Relaxed structures: Fm-3m ZrN(100) on Pm-3m LaCd(100)

13 cells of ZrN(100) on 9 of LaCd(100), with [05-1] along [010]; the film is strained by +0.3% and +0.3% in the plane and +0.1% along its normal. The learned potential PET-MAD placed the film on the substrate, for up to three pairs of terminations. DFT then relaxed up to 6 Å on each side of the interface, with the rest of the substrate held and the rest of the film rigid, and the same atoms of each slab alone.

The interface (27 Cd, 27 La, 78 N and 78 Zr atoms), relaxed in r2SCAN+rVV10:
210
Lattice="11.7158 0 0 0 11.7158 0 0 0 38.4" pbc="T T F"
Cd 1.957 1.944 7.23
Cd 5.863 1.944 7.23
Cd 9.768 1.944 7.23
Cd 1.957 5.85 7.23
Cd 5.863 5.85 7.23
Cd 9.768 5.85 7.23
Cd 1.957 9.755 7.23
Cd 5.863 9.755 7.23
Cd 9.768 9.755 7.23
La 0.003 3.897 9.05
La 3.908 3.897 9.05
La 7.813 3.897 9.05
La 0.003 7.803 9.05
La 3.908 7.803 9.05
La 7.813 7.803 9.05
La 0.003 11.708 9.05
La 3.908 11.708 9.05
La 7.813 11.708 9.05
Cd 1.96 1.954 11.008
Cd 5.865 1.954 11.008
Cd 9.77 1.954 11.008
Cd 1.96 5.86 11.008
Cd 5.865 5.86 11.008
Cd 9.77 5.86 11.008
Cd 1.96 9.765 11.008
Cd 5.865 9.765 11.008
Cd 9.77 9.765 11.008
La 0.068 4.125 12.911
La 8.031 7.747 12.912
La 3.694 7.873 12.912
La 11.659 11.504 12.914
La 7.892 0.041 12.96
La 3.839 3.868 12.957
La 7.776 3.979 12.961
La 3.95 11.641 12.958
La 0 7.806 13.204
Cd 1.692 1.811 14.47
Cd 10.041 2.104 14.476
Cd 5.715 6.129 14.475
Cd 6.01 9.495 14.473
Cd 5.858 1.949 14.775
Cd 9.86 5.51 15.204
Cd 2.299 5.949 15.199
Cd 9.425 9.669 15.199
Cd 1.863 10.1 15.197
La 0.002 7.808 16.866
La 11.048 0.287 16.983
La 3.453 1.096 17.002
La 8.256 2.793 17.001
La 0.67 3.613 16.982
La 5.01 4.352 17
La 7.524 7.141 16.983
La 4.198 8.478 16.983
La 6.709 11.264 17.004
N 0 7.809 19.522
N 10.837 0.551 19.61
N 3.593 1.454 19.631
N 8.121 2.448 19.631
N 0.878 3.352 19.61
N 5.36 4.215 19.631
N 7.258 6.93 19.61
N 4.457 8.687 19.61
N 6.354 11.403 19.632
Zr 8.604 0.149 19.728
Zr 1.344 1.035 19.744
Zr 5.857 1.951 19.669
Zr 10.37 2.868 19.743
Zr 3.11 3.754 19.728
Zr 7.66 4.698 19.727
N 9.901 5.093 19.712
N 2.715 5.995 19.712
Zr 4.941 6.463 19.743
Zr 6.774 9.154 19.744
N 8.999 9.623 19.71
N 1.814 10.525 19.71
Zr 4.055 10.919 19.729
Zr 0.452 5.593 19.78
Zr 9.5 7.356 19.78
Zr 2.216 8.262 19.779
Zr 11.263 10.025 19.779
N 8.562 0.153 21.938
Zr 10.818 0.606 21.945
Zr 3.614 1.496 21.937
N 5.857 1.951 21.91
Zr 8.101 2.406 21.937
Zr 0.896 3.296 21.945
N 3.152 3.749 21.938
Zr 5.402 4.194 21.937
N 7.655 4.656 21.937
Zr 7.202 6.912 21.945
Zr 4.513 8.706 21.945
N 4.059 10.962 21.938
Zr 6.312 11.423 21.937
N 1.359 1.047 21.952
N 10.355 2.855 21.952
Zr 9.909 5.097 21.991
N 0.452 5.546 21.957
Zr 2.711 6.003 21.99
N 4.953 6.449 21.952
N 9.453 7.357 21.958
Zr -0.001 7.809 21.951
N 2.262 8.261 21.957
N 6.761 9.169 21.953
Zr 9.004 9.615 21.99
N 11.263 10.072 21.957
Zr 1.805 10.521 21.99
Zr 8.561 0.148 24.245
N 10.814 0.599 24.245
Zr 1.351 1.05 24.245
N 3.604 1.5 24.245
Zr 5.857 1.951 24.245
N 8.111 2.401 24.245
Zr 10.364 2.852 24.245
N 0.901 3.303 24.245
Zr 3.154 3.753 24.245
N 5.407 4.204 24.245
Zr 7.66 4.654 24.245
N 9.913 5.105 24.245
Zr 0.45 5.556 24.245
N 2.703 6.006 24.245
Zr 4.956 6.457 24.245
N 7.209 6.908 24.245
Zr 9.462 7.358 24.245
N 0 7.809 24.245
Zr 2.253 8.259 24.245
N 4.506 8.71 24.245
Zr 6.759 9.161 24.245
N 9.012 9.611 24.245
Zr 11.265 10.062 24.245
N 1.802 10.512 24.245
Zr 4.055 10.963 24.245
N 6.308 11.414 24.245
N 8.561 0.148 26.538
Zr 10.814 0.599 26.538
N 1.351 1.05 26.538
Zr 3.604 1.5 26.538
N 5.857 1.951 26.538
Zr 8.111 2.401 26.538
N 10.364 2.852 26.538
Zr 0.901 3.303 26.538
N 3.154 3.753 26.538
Zr 5.407 4.204 26.538
N 7.66 4.654 26.538
Zr 9.913 5.105 26.538
N 0.45 5.556 26.538
Zr 2.703 6.006 26.538
N 4.956 6.457 26.538
Zr 7.209 6.908 26.538
N 9.462 7.358 26.538
Zr 0 7.809 26.538
N 2.253 8.259 26.538
Zr 4.506 8.71 26.538
N 6.759 9.161 26.538
Zr 9.012 9.611 26.538
N 11.265 10.062 26.538
Zr 1.802 10.512 26.538
N 4.055 10.963 26.538
Zr 6.308 11.414 26.538
Zr 8.56 0.148 28.812
N 10.815 0.598 28.844
Zr 1.35 1.049 28.812
N 3.605 1.499 28.844
Zr 5.856 1.95 28.812
N 8.111 2.4 28.844
Zr 10.362 2.851 28.812
N 0.902 3.301 28.844
Zr 3.153 3.752 28.812
N 5.408 4.202 28.844
Zr 7.659 4.654 28.812
N 9.914 5.104 28.844
Zr 0.449 5.555 28.812
N 2.704 6.005 28.844
Zr 4.955 6.456 28.812
N 7.21 6.906 28.844
Zr 9.461 7.357 28.812
N 0 7.807 28.844
Zr 2.252 8.259 28.812
N 4.506 8.708 28.844
Zr 6.758 9.16 28.812
N 9.012 9.61 28.844
Zr 11.264 10.061 28.812
N 1.803 10.511 28.844
Zr 4.054 10.962 28.812
N 6.309 11.412 28.844
Zr 10.814 0.599 30.993
Zr 3.604 1.5 30.993
Zr 8.11 2.401 30.993
Zr 0.901 3.302 30.993
Zr 5.407 4.203 30.993
Zr 9.913 5.105 30.993
Zr 2.703 6.006 30.993
Zr 7.209 6.907 30.993
Zr 0 7.808 30.993
Zr 4.506 8.71 30.993
Zr 9.012 9.611 30.993
Zr 1.802 10.512 30.993
Zr 6.308 11.413 30.993
N 8.562 0.147 31.193
N 1.353 1.049 31.193
N 5.859 1.95 31.193
N 10.365 2.851 31.193
N 3.155 3.752 31.193
N 7.661 4.654 31.193
N 0.452 5.555 31.193
N 4.958 6.456 31.193
N 9.464 7.357 31.193
N 2.254 8.258 31.193
N 6.76 9.16 31.193
N 11.266 10.061 31.193
N 4.056 10.962 31.193

The strained slab of Fm-3m ZrN(100) alone (78 N and 78 Zr atoms), relaxed in r2SCAN+rVV10:
156
Lattice="11.7158 0 0 0 11.7158 0 0 0 25.6" pbc="T T F"
N 10.813 0.6 7.037
N 3.603 1.501 7.037
N 8.109 2.402 7.037
N 0.899 3.304 7.037
N 5.405 4.205 7.037
N 9.912 5.106 7.037
N 2.702 6.007 7.037
N 7.208 6.909 7.037
N 11.714 7.81 7.037
N 4.504 8.711 7.037
N 9.01 9.612 7.037
N 1.801 10.514 7.037
N 6.307 11.415 7.037
Zr 8.56 0.15 7.21
Zr 1.349 1.051 7.21
Zr 5.856 1.952 7.21
Zr 10.362 2.853 7.21
Zr 3.153 3.755 7.21
Zr 7.658 4.656 7.21
Zr 0.449 5.557 7.21
Zr 4.955 6.458 7.21
Zr 9.461 7.359 7.21
Zr 2.251 8.261 7.21
Zr 6.757 9.162 7.21
Zr 11.263 10.063 7.21
Zr 4.053 10.964 7.21
N 8.56 0.15 9.36
Zr 10.813 0.601 9.394
N 1.35 1.051 9.359
Zr 3.603 1.502 9.394
N 5.856 1.952 9.36
Zr 8.109 2.403 9.394
N 10.362 2.854 9.36
Zr 0.9 3.304 9.394
N 3.152 3.755 9.36
Zr 5.405 4.205 9.393
N 7.659 4.656 9.36
Zr 9.912 5.107 9.393
N 0.449 5.557 9.36
Zr 2.702 6.008 9.393
N 4.955 6.458 9.36
Zr 7.208 6.909 9.393
N 9.461 7.36 9.36
Zr 11.714 7.81 9.393
N 2.251 8.261 9.36
Zr 4.505 8.712 9.393
N 6.757 9.162 9.36
Zr 9.01 9.613 9.393
N 11.263 10.063 9.36
Zr 1.801 10.514 9.394
N 4.054 10.964 9.36
Zr 6.307 11.415 9.393
Zr 8.56 0.15 11.655
N 10.813 0.601 11.655
Zr 1.35 1.051 11.655
N 3.603 1.502 11.655
Zr 5.856 1.952 11.655
N 8.109 2.403 11.655
Zr 10.362 2.854 11.655
N 0.9 3.304 11.655
Zr 3.153 3.755 11.655
N 5.406 4.205 11.655
Zr 7.659 4.656 11.655
N 9.912 5.107 11.655
Zr 0.449 5.557 11.655
N 2.702 6.008 11.655
Zr 4.955 6.458 11.655
N 7.208 6.909 11.655
Zr 9.461 7.36 11.655
N 11.714 7.81 11.655
Zr 2.252 8.261 11.655
N 4.505 8.711 11.655
Zr 6.758 9.162 11.655
N 9.011 9.613 11.655
Zr 11.264 10.063 11.655
N 1.801 10.514 11.655
Zr 4.054 10.965 11.655
N 6.307 11.415 11.655
N 8.56 0.15 13.948
Zr 10.813 0.601 13.948
N 1.35 1.051 13.948
Zr 3.603 1.502 13.948
N 5.856 1.952 13.948
Zr 8.109 2.403 13.948
N 10.362 2.854 13.948
Zr 0.9 3.304 13.948
N 3.153 3.755 13.948
Zr 5.406 4.205 13.948
N 7.659 4.656 13.948
Zr 9.912 5.107 13.948
N 0.449 5.557 13.948
Zr 2.702 6.008 13.948
N 4.955 6.458 13.948
Zr 7.208 6.909 13.948
N 9.461 7.36 13.948
Zr 11.714 7.81 13.948
N 2.252 8.261 13.948
Zr 4.505 8.711 13.948
N 6.758 9.162 13.948
Zr 9.011 9.613 13.948
N 11.264 10.063 13.948
Zr 1.801 10.514 13.948
N 4.054 10.965 13.948
Zr 6.307 11.415 13.948
Zr 8.559 0.149 16.222
Zr 1.349 1.05 16.222
Zr 5.855 1.952 16.222
Zr 10.361 2.853 16.222
Zr 3.152 3.754 16.222
Zr 7.658 4.655 16.222
Zr 0.448 5.556 16.222
Zr 4.954 6.458 16.222
Zr 9.46 7.359 16.222
Zr 2.25 8.26 16.222
Zr 6.756 9.161 16.222
Zr 11.262 10.063 16.222
Zr 4.053 10.964 16.222
N 10.814 0.599 16.254
N 3.604 1.5 16.254
N 8.11 2.401 16.254
N 0.9 3.303 16.254
N 5.407 4.204 16.254
N 9.912 5.105 16.254
N 2.703 6.006 16.254
N 7.209 6.908 16.254
N -0.001 7.809 16.254
N 4.505 8.71 16.254
N 9.011 9.611 16.254
N 1.802 10.512 16.254
N 6.308 11.414 16.254
Zr 10.813 0.6 18.403
Zr 3.603 1.501 18.403
Zr 8.109 2.403 18.403
Zr 0.899 3.304 18.403
Zr 5.406 4.205 18.403
Zr 9.912 5.106 18.403
Zr 2.702 6.007 18.403
Zr 7.208 6.909 18.403
Zr 11.714 7.81 18.403
Zr 4.504 8.711 18.403
Zr 9.011 9.612 18.403
Zr 1.801 10.514 18.403
Zr 6.307 11.415 18.403
N 8.561 0.149 18.602
N 1.352 1.05 18.602
N 5.858 1.952 18.602
N 10.364 2.853 18.602
N 3.154 3.754 18.602
N 7.66 4.655 18.602
N 0.45 5.556 18.602
N 4.956 6.457 18.602
N 9.463 7.359 18.602
N 2.253 8.26 18.602
N 6.759 9.161 18.602
N 11.265 10.062 18.602
N 4.055 10.964 18.602

The interface (27 Cd, 27 La, 78 N and 78 Zr atoms), relaxed in r2SCAN+rVV10:
210
Lattice="11.7158 0 0 0 11.7158 0 0 0 36" pbc="T T F"
La 0.001 3.9 6.51
La 3.906 3.9 6.51
La 7.811 3.9 6.51
La 0.001 7.806 6.51
La 3.906 7.806 6.51
La 7.811 7.806 6.51
La 0.001 11.711 6.51
La 3.906 11.711 6.51
La 7.811 11.711 6.51
Cd 1.954 1.95 8.262
Cd 5.86 1.95 8.262
Cd 9.765 1.95 8.262
Cd 1.954 5.855 8.262
Cd 5.86 5.855 8.262
Cd 9.765 5.855 8.262
Cd 1.954 9.76 8.262
Cd 5.86 9.76 8.262
Cd 9.765 9.76 8.262
La -0.001 0.002 10.28
La 3.904 0.002 10.28
La 7.809 0.002 10.28
La -0.001 3.907 10.28
La 3.904 3.907 10.28
La 7.809 3.907 10.28
La -0.001 7.812 10.28
La 3.904 7.812 10.28
La 7.809 7.812 10.28
Cd 9.76 5.859 12.021
Cd 9.985 1.587 12.31
Cd 5.486 5.639 12.31
Cd 2.318 6.084 12.306
Cd 9.541 10.133 12.305
Cd 2.139 1.489 12.537
Cd 5.388 1.76 12.542
Cd 2.414 9.958 12.538
Cd 5.657 10.231 12.542
La 7.81 3.602 13.474
La 0.304 3.916 13.475
La 7.502 7.811 13.471
La 11.707 8.119 13.473
Cd 9.756 5.858 14.904
La 3.896 0.004 15.064
La 8.264 0.58 15.076
La 3.317 4.375 15.08
La 4.469 7.345 15.077
La 11.236 11.144 15.08
Cd 1.324 1.905 15.748
Cd 5.799 2.577 15.747
Cd 10.142 3.132 15.738
Cd 7.029 5.478 15.738
Cd 0.762 6.249 15.743
Cd 9.371 8.581 15.743
Cd 1.992 9.151 15.748
Cd 6.467 9.813 15.746
N 3.895 0.005 17.993
Zr 6.149 0.427 18.031
N 8.374 0.887 18.031
Zr 3.472 2.258 18.031
Zr 7.945 3.128 18.032
Zr 0.771 4.053 18.033
N 3.012 4.484 18.03
N 4.777 7.24 18.031
Zr 7.019 7.67 18.034
Zr 11.562 8.597 18.034
Zr 4.318 9.466 18.031
N 11.131 10.838 18.03
Zr 1.641 11.298 18.032
Zr 10.658 1.334 18.059
N 10.21 3.626 18.14
Zr 5.225 4.958 18.058
N 7.517 5.405 18.14
Zr 9.753 5.862 18.054
N 0.273 6.319 18.141
Zr 2.566 6.768 18.059
N 9.296 8.098 18.141
Zr 8.848 10.39 18.058
N 1.196 1.835 18.204
N 5.726 2.704 18.204
N 2.064 9.021 18.204
N 6.595 9.89 18.203
Zr 3.895 0.005 20.339
N 6.149 0.45 20.291
Zr 8.391 0.901 20.334
N 10.648 1.352 20.302
N 3.45 2.259 20.291
N 7.956 3.151 20.284
N 0.749 4.065 20.285
Zr 2.998 4.501 20.334
N 5.243 4.967 20.302
N 9.753 5.862 20.267
N 2.547 6.758 20.302
Zr 4.792 7.223 20.334
N 7.041 7.66 20.285
N 11.55 8.574 20.285
N 4.34 9.466 20.291
N 8.857 10.373 20.302
Zr 11.114 10.823 20.334
N 1.641 11.275 20.291
Zr 1.204 1.809 20.369
Zr 5.7 2.696 20.369
Zr 10.211 3.609 20.36
Zr 7.499 5.404 20.36
Zr 0.291 6.32 20.36
Zr 9.295 8.116 20.36
Zr 2.09 9.03 20.369
Zr 6.586 9.916 20.369
N 3.895 0.004 22.639
Zr 6.148 0.455 22.639
N 8.401 0.906 22.639
Zr 10.654 1.356 22.639
N 1.191 1.807 22.639
Zr 3.444 2.257 22.639
N 5.697 2.708 22.639
Zr 7.95 3.159 22.639
N 10.204 3.609 22.639
Zr 0.741 4.06 22.639
N 2.994 4.511 22.639
Zr 5.247 4.961 22.639
N 7.5 5.412 22.639
Zr 9.753 5.862 22.639
N 0.29 6.313 22.639
Zr 2.543 6.764 22.639
N 4.796 7.214 22.639
Zr 7.049 7.665 22.639
N 9.302 8.115 22.639
Zr 11.555 8.566 22.639
N 2.092 9.017 22.639
Zr 4.346 9.467 22.639
N 6.599 9.918 22.639
Zr 8.852 10.368 22.639
N 11.105 10.819 22.639
Zr 1.642 11.27 22.639
Zr 3.895 0.004 24.932
N 6.148 0.455 24.932
Zr 8.401 0.906 24.932
N 10.654 1.356 24.932
Zr 1.191 1.807 24.932
N 3.444 2.257 24.932
Zr 5.697 2.708 24.932
N 7.95 3.159 24.932
Zr 10.204 3.609 24.932
N 0.741 4.06 24.932
Zr 2.994 4.511 24.932
N 5.247 4.961 24.932
Zr 7.5 5.412 24.932
N 9.753 5.862 24.932
Zr 0.29 6.313 24.932
N 2.543 6.764 24.932
Zr 4.796 7.214 24.932
N 7.049 7.665 24.932
Zr 9.302 8.115 24.932
N 11.555 8.566 24.932
Zr 2.092 9.017 24.932
N 4.346 9.467 24.932
Zr 6.599 9.918 24.932
N 8.852 10.368 24.932
Zr 11.105 10.819 24.932
N 1.642 11.27 24.932
N 3.896 0.003 27.239
Zr 6.147 0.454 27.206
N 8.402 0.904 27.239
Zr 10.653 1.356 27.206
N 1.192 1.805 27.239
Zr 3.443 2.257 27.206
N 5.698 2.707 27.239
Zr 7.949 3.158 27.206
N 10.204 3.608 27.239
Zr 0.74 4.059 27.206
N 2.994 4.509 27.239
Zr 5.246 4.96 27.206
N 7.501 5.41 27.239
Zr 9.752 5.862 27.206
N 0.291 6.311 27.239
Zr 2.542 6.763 27.206
N 4.797 7.213 27.239
Zr 7.048 7.664 27.206
N 9.303 8.114 27.239
Zr 11.554 8.565 27.206
N 2.093 9.015 27.239
Zr 4.344 9.466 27.206
N 6.599 9.916 27.239
Zr 8.85 10.368 27.206
N 11.105 10.818 27.239
Zr 1.641 11.269 27.206
Zr 3.895 0.004 29.388
Zr 8.401 0.905 29.388
Zr 1.191 1.806 29.388
Zr 5.697 2.708 29.388
Zr 10.203 3.609 29.388
Zr 2.994 4.51 29.388
Zr 7.5 5.411 29.388
Zr 0.29 6.312 29.388
Zr 4.796 7.214 29.388
Zr 9.302 8.115 29.388
Zr 2.092 9.016 29.388
Zr 6.599 9.917 29.388
Zr 11.105 10.819 29.388
N 6.149 0.454 29.587
N 10.655 1.355 29.587
N 3.446 2.257 29.587
N 7.952 3.158 29.587
N 0.742 4.059 29.587
N 5.248 4.96 29.587
N 9.754 5.861 29.587
N 2.545 6.763 29.587
N 7.051 7.664 29.587
N 11.557 8.565 29.587
N 4.347 9.466 29.587
N 8.853 10.367 29.587
N 1.643 11.269 29.587
